Relaxed structures: R-3m NaRhO2(10-14) on I-42d CdGeAs2(101)

4 cells of NaRhO2(10-14) on 2 of CdGeAs2(101), with [1-210] along [010]; the film is strained by +2.8% and −4.2% in the plane and +0.6% along its normal. The learned potential PET-MAD placed the film on the substrate, for up to three pairs of terminations. DFT then relaxed up to 6 Å on each side of the interface, with the rest of the substrate held and the rest of the film rigid, and the same atoms of each slab alone.

The interface (40 As, 20 Cd, 20 Ge, 36 Na, 72 O and 36 Rh atoms), relaxed in r2SCAN+rVV10:
224
Lattice="5.96 0 0 0 12.7451 0 0 0 60.48" pbc="T T F"
As 0.977 7.256 7.29
Cd 2.906 5.736 7.769
Cd 2.511 8.999 8.561
As 1.268 11.304 8.816
As 4.722 4.447 8.975
Ge 0.043 6.516 9.411
As 1.612 2.264 9.78
Ge 2.651 0.144 9.968
As 4.61 8.47 10.083
Ge 3.029 4.044 10.735
Ge 5.907 10.433 10.697
As 1.523 5.924 11.283
As 4.539 12.382 11.311
Cd 0.113 1.718 11.957
Cd 2.962 7.969 12.076
As 4.316 3.532 12.729
As 1.303 9.923 12.69
Cd 0 5.48 13.364
Cd 2.98 11.852 13.364
As 1.49 1.129 14.173
As 4.47 7.501 14.173
Ge 2.98 2.99 14.681
Ge 0 9.363 14.681
As 1.661 4.932 15.339
As 4.641 11.304 15.339
Ge 0 0.501 15.998
Ge 2.98 6.873 15.998
As 4.47 2.362 16.505
As 1.49 8.735 16.505
Cd 0 4.384 17.315
Cd 2.98 10.756 17.315
As 4.299 6.325 17.973
As 1.319 12.698 17.973
Cd 2.98 1.894 18.632
Cd 0 8.267 18.632
As 1.49 3.916 19.441
As 4.47 10.288 19.441
Ge 2.98 5.777 19.949
Ge 0 12.15 19.949
As 4.641 1.346 20.607
As 1.661 7.719 20.607
Ge 0 3.288 21.266
Ge 2.98 9.66 21.266
As 4.47 5.149 21.773
As 1.49 11.522 21.773
Cd 2.98 0.798 22.583
Cd 0 7.171 22.583
As 1.319 2.74 23.241
As 4.299 9.112 23.241
Cd 2.98 4.681 23.9
Cd 0 11.054 23.9
As 4.47 0.33 24.71
As 1.49 6.703 24.71
Ge 0 2.192 25.217
Ge 2.98 8.564 25.217
As 4.641 4.133 25.876
As 1.661 10.506 25.876
Ge 0 6.075 26.534
Ge 2.98 12.448 26.534
As 1.49 1.564 27.042
As 4.47 7.937 27.042
Cd 2.98 3.585 27.851
Cd 0 9.958 27.851
As 1.341 5.556 28.498
As 4.244 11.825 28.517
Cd 5.865 1.029 29.048
Cd 3.113 7.371 29.279
As 4.542 3.126 29.862
As 1.565 9.427 29.954
Ge 0.013 5.011 30.456
Ge 2.959 11.381 30.547
As 1.587 0.611 31.004
Ge 5.673 8.833 31.334
As 4.562 6.742 31.468
Ge 3.003 2.586 31.65
As 1.6 4.5 32.25
As 4.331 10.493 32.434
Cd 0.173 12.382 33.019
Cd 0.158 2.619 33.262
As 3.574 0.991 33.433
O 0.72 12.646 35.183
Na 2.211 4.57 35.344
Na 2.241 10.833 35.301
Rh 2.257 1.341 35.41
Rh 5.157 1.365 35.396
O 0.704 6.335 35.42
O 3.684 6.33 35.44
Na 5.161 4.607 35.479
Rh 2.194 7.652 35.543
Rh 5.175 7.657 35.532
Na 5.152 10.821 35.498
O 3.721 12.666 35.535
O 0.725 2.772 35.609
O 3.695 2.754 35.726
O 0.711 9.107 35.661
O 3.68 9.09 35.681
O 2.192 7.878 37.525
O 5.176 7.876 37.518
O 2.157 1.488 37.592
O 5.201 1.473 37.565
Na 0.713 12.446 37.62
Rh 0.702 2.9 37.692
Rh 3.683 2.874 37.729
Na 0.71 6.046 37.711
Na 3.676 6.054 37.72
Rh 0.705 9.273 37.702
Rh 3.683 9.27 37.709
Na 3.673 12.468 37.762
O 2.204 4.288 37.851
O 5.16 4.298 37.851
O 2.193 10.658 37.851
O 5.175 10.66 37.859
O 0.7 3.086 39.76
O 3.681 3.085 39.8
O 0.703 9.457 39.785
O 3.682 9.457 39.792
Na 2.183 1.306 39.912
Na 5.18 1.305 39.904
Rh 2.191 4.488 39.911
Rh 5.171 4.489 39.911
Na 2.192 7.686 39.923
Na 5.172 7.685 39.918
Rh 2.192 10.864 39.916
Rh 5.174 10.864 39.918
O 0.701 5.909 40.051
O 3.681 5.906 40.057
O 0.702 12.271 40.055
O 3.683 12.273 40.066
O 2.192 4.675 41.975
O 5.171 4.675 41.975
O 2.192 11.048 41.975
O 5.171 11.048 41.975
Na 0.701 2.909 42.117
Na 3.681 2.909 42.117
Rh 0.701 6.094 42.117
Rh 3.681 6.094 42.117
Na 0.701 9.281 42.117
Na 3.681 9.281 42.117
Rh 0.701 12.467 42.117
Rh 3.681 12.467 42.117
O 2.191 1.144 42.258
O 5.171 1.144 42.258
O 2.191 7.517 42.258
O 5.171 7.517 42.258
O 0.701 6.28 44.183
O 3.681 6.28 44.183
O 0.701 12.653 44.183
O 3.681 12.653 44.183
Rh 2.191 1.327 44.325
Rh 5.171 1.327 44.325
Na 2.192 4.513 44.325
Na 5.171 4.513 44.325
Rh 2.191 7.699 44.325
Rh 5.171 7.699 44.325
Na 2.192 10.886 44.325
Na 5.171 10.886 44.325
O 0.701 2.749 44.465
O 3.681 2.749 44.465
O 0.701 9.121 44.465
O 3.681 9.121 44.465
O 2.192 1.512 46.391
O 5.171 1.512 46.391
O 2.192 7.885 46.391
O 5.171 7.885 46.391
Rh 0.701 2.932 46.533
Rh 3.681 2.932 46.533
Na 0.701 6.118 46.532
Na 3.681 6.118 46.532
Rh 0.701 9.304 46.533
Rh 3.681 9.304 46.533
Na 0.701 12.491 46.532
Na 3.681 12.491 46.532
O 2.191 4.354 46.673
O 5.171 4.354 46.673
O 2.191 10.726 46.673
O 5.171 10.726 46.673
O 0.701 3.117 48.599
O 3.681 3.117 48.599
O 0.701 9.49 48.599
O 3.681 9.49 48.599
Na 2.192 1.347 48.715
Na 5.172 1.347 48.715
Rh 2.19 4.538 48.727
Rh 5.17 4.538 48.727
Na 2.192 7.719 48.715
Na 5.172 7.719 48.715
Rh 2.19 10.911 48.727
Rh 5.17 10.911 48.727
O 0.701 5.953 48.836
O 3.681 5.953 48.836
O 0.701 12.326 48.836
O 3.681 12.326 48.836
O 2.191 4.746 50.791
O 5.171 4.746 50.791
O 2.191 11.119 50.791
O 5.171 11.119 50.791
Na 0.701 2.992 50.922
Na 3.681 2.992 50.922
Rh 0.701 6.141 50.922
Rh 3.68 6.141 50.922
Na 0.701 9.364 50.922
Na 3.681 9.364 50.922
Rh 0.701 12.514 50.922
Rh 3.68 12.514 50.922
O 2.192 1.177 51.085
O 5.172 1.177 51.085
O 2.192 7.55 51.085
O 5.172 7.55 51.085
O 0.696 6.326 52.984
O 3.676 6.326 52.984
O 0.696 12.699 52.984
O 3.676 12.699 52.984
Rh 2.185 1.4 53.075
Rh 5.165 1.4 53.075
Rh 2.185 7.773 53.075
Rh 5.165 7.773 53.075
O 0.696 2.748 53.194
O 3.676 2.748 53.194
Na 2.191 4.541 53.237
Na 5.171 4.541 53.237
O 0.696 9.121 53.194
O 3.676 9.121 53.194
Na 2.191 10.913 53.237
Na 5.171 10.913 53.237

The strained slab of R-3m NaRhO2(10-14) alone (36 Na, 72 O and 36 Rh atoms), relaxed in r2SCAN+rVV10:
144
Lattice="5.96 0 0 0 12.7451 0 0 0 32" pbc="T T F"
Na 2.191 4.44 7.06
Na 5.171 4.44 7.062
O 0.701 6.244 7.093
O 3.681 6.244 7.093
Na 2.191 10.812 7.061
Na 5.171 10.812 7.062
O 0.701 12.616 7.093
O 3.681 12.616 7.093
Rh 2.191 1.201 7.232
Rh 5.171 1.201 7.232
Rh 2.191 7.574 7.232
Rh 5.171 7.574 7.232
O 0.701 2.657 7.351
O 3.681 2.657 7.351
O 0.701 9.03 7.351
O 3.681 9.03 7.351
O 2.192 1.45 9.213
O 5.172 1.45 9.213
O 2.192 7.822 9.213
O 5.172 7.822 9.213
Rh 0.702 2.844 9.387
Rh 3.682 2.844 9.387
Na 0.702 5.995 9.38
Na 3.682 5.995 9.38
Rh 0.702 9.217 9.387
Rh 3.682 9.217 9.387
Na 0.702 12.368 9.38
Na 3.682 12.368 9.38
O 2.192 4.232 9.534
O 5.172 4.232 9.534
O 2.192 10.605 9.534
O 5.172 10.605 9.534
O 0.703 3.047 11.47
O 3.683 3.047 11.47
O 0.703 9.42 11.47
O 3.683 9.42 11.47
Na 2.193 1.272 11.599
Na 5.173 1.272 11.599
Rh 2.193 4.451 11.595
Rh 5.173 4.451 11.595
Na 2.193 7.645 11.599
Na 5.173 7.645 11.599
Rh 2.193 10.824 11.595
Rh 5.173 10.824 11.595
O 0.703 5.868 11.731
O 3.683 5.868 11.731
O 0.703 12.24 11.731
O 3.683 12.24 11.731
O 2.193 4.641 13.653
O 5.173 4.641 13.653
O 2.193 11.014 13.653
O 5.173 11.014 13.653
Na 0.703 2.875 13.795
Na 3.683 2.875 13.795
Rh 0.703 6.06 13.796
Rh 3.683 6.06 13.796
Na 0.703 9.247 13.795
Na 3.683 9.247 13.795
Rh 0.703 12.433 13.796
Rh 3.683 12.433 13.796
O 2.193 1.11 13.936
O 5.173 1.11 13.936
O 2.193 7.482 13.936
O 5.173 7.482 13.936
O 0.703 6.246 15.861
O 3.683 6.246 15.861
O 0.703 12.619 15.861
O 3.683 12.619 15.861
Rh 2.193 1.293 16.004
Rh 5.173 1.293 16.004
Na 2.193 4.479 16.003
Na 5.173 4.479 16.003
Rh 2.193 7.665 16.004
Rh 5.173 7.665 16.004
Na 2.193 10.852 16.003
Na 5.173 10.852 16.003
O 0.703 2.715 16.144
O 3.683 2.715 16.144
O 0.703 9.087 16.144
O 3.683 9.087 16.144
O 2.193 1.478 18.069
O 5.173 1.478 18.069
O 2.193 7.851 18.069
O 5.173 7.851 18.069
Rh 0.703 2.897 18.212
Rh 3.683 2.897 18.212
Na 0.703 6.084 18.211
Na 3.683 6.084 18.211
Rh 0.703 9.27 18.212
Rh 3.683 9.27 18.212
Na 0.703 12.457 18.211
Na 3.683 12.457 18.211
O 2.193 4.319 18.352
O 5.173 4.319 18.352
O 2.193 10.692 18.352
O 5.173 10.692 18.352
O 0.703 3.083 20.277
O 3.683 3.083 20.277
O 0.703 9.456 20.277
O 3.683 9.456 20.277
Na 2.193 1.313 20.394
Na 5.173 1.313 20.394
Rh 2.192 4.504 20.405
Rh 5.172 4.504 20.405
Na 2.193 7.685 20.394
Na 5.173 7.685 20.394
Rh 2.192 10.877 20.405
Rh 5.172 10.877 20.405
O 0.703 5.919 20.515
O 3.683 5.919 20.515
O 0.703 12.291 20.515
O 3.683 12.291 20.515
O 2.193 4.712 22.47
O 5.173 4.712 22.47
O 2.193 11.085 22.47
O 5.173 11.085 22.47
Na 0.703 2.958 22.601
Na 3.683 2.958 22.601
Rh 0.702 6.107 22.601
Rh 3.682 6.107 22.601
Na 0.703 9.33 22.601
Na 3.683 9.33 22.601
Rh 0.702 12.479 22.601
Rh 3.682 12.479 22.601
O 2.193 1.143 22.764
O 5.173 1.143 22.764
O 2.193 7.515 22.764
O 5.173 7.515 22.764
O 0.698 6.292 24.663
O 3.678 6.292 24.663
O 0.698 12.665 24.663
O 3.678 12.665 24.663
Rh 2.187 1.366 24.753
Rh 5.167 1.366 24.753
Rh 2.187 7.739 24.753
Rh 5.167 7.739 24.753
O 0.698 2.714 24.872
O 3.678 2.714 24.872
Na 2.193 4.506 24.915
Na 5.173 4.506 24.915
O 0.698 9.087 24.872
O 3.678 9.087 24.872
Na 2.193 10.879 24.915
Na 5.173 10.879 24.915
